Relaxed structures: HfSe3 on SiH

In the stack, the two sheets are strained by up to about 3% to share a cell.

The stack (H20Hf12Se36Si20), relaxed in r2SCAN+rVV10:
88
Lattice="6.6265 0 0 -0.2467 18.8518 0 0 0 26.6276" pbc="T T F"
H 6.622 -0.001 6.984
H 3.286 1.883 6.989
H 6.574 3.769 6.99
H 3.237 5.654 6.99
H 6.526 7.539 6.992
H 3.187 9.423 6.989
H 6.478 11.308 6.987
H 3.137 13.193 6.984
H 6.427 15.079 6.981
H 3.089 16.965 6.985
Si 3.282 1.878 8.481
Si 6.571 3.765 8.482
Si 3.235 5.652 8.483
Si 6.524 7.537 8.485
Si 3.186 9.423 8.481
Si 6.474 11.307 8.479
Si 3.135 13.192 8.476
Si 6.425 15.077 8.472
Si 3.086 16.963 8.476
Si 6.373 18.846 8.476
Si 4.422 0.002 9.231
Si 1.082 1.886 9.229
Si 4.37 3.773 9.234
Si 1.036 5.659 9.237
Si 4.324 7.548 9.237
Si 0.987 9.433 9.235
Si 4.276 11.319 9.228
Si 0.936 13.203 9.228
Si 4.227 15.087 9.221
Si 0.887 16.971 9.221
H 4.418 -0.002 10.723
H 1.078 1.88 10.721
H 4.366 3.769 10.728
H 1.033 5.656 10.731
H 4.322 7.546 10.73
H 0.987 9.433 10.727
H 4.277 11.318 10.72
H 0.933 13.204 10.719
H 4.225 15.084 10.712
H 0.882 16.966 10.712
Se 3.564 1.385 13.489
Se 1.638 2.742 13.51
Se 5.738 4.526 13.495
Se 3.801 5.869 13.489
Se 1.276 7.667 13.49
Se 5.97 9.016 13.491
Se 3.439 10.798 13.51
Se 1.511 12.154 13.502
Se 5.607 13.951 13.485
Se 3.675 15.302 13.516
Se 1.16 17.092 13.527
Se 5.854 18.441 13.485
Hf 1.518 0.491 15.091
Hf 3.688 3.63 15.089
Hf 5.853 6.771 15.084
Hf 1.392 9.909 15.091
Hf 3.562 13.052 15.09
Hf 5.729 16.197 15.091
Se 5.915 2.058 16.066
Se 1.457 5.201 16.066
Se 3.626 8.341 16.067
Se 5.791 11.484 16.067
Se 1.333 14.625 16.067
Se 3.503 17.769 16.068
Se 2.604 2.058 17.031
Se 4.771 5.201 17.029
Se 0.311 8.34 17.03
Se 2.478 11.484 17.032
Se 4.648 14.625 17.032
Se 0.187 17.769 17.031
Hf 4.832 0.486 18.009
Hf 0.372 3.629 18.008
Hf 2.54 6.77 18.008
Hf 4.707 9.912 18.008
Hf 0.248 13.055 18.009
Hf 2.417 16.196 18.008
Se 0.253 1.382 19.6
Se 4.948 2.732 19.598
Se 2.421 4.523 19.598
Se 0.491 5.875 19.601
Se 4.589 7.665 19.601
Se 2.658 9.017 19.598
Se 0.129 10.808 19.6
Se 4.824 12.158 19.598
Se 2.298 13.949 19.598
Se 0.367 15.301 19.601
Se 4.465 17.091 19.601
Se 2.534 18.442 19.598
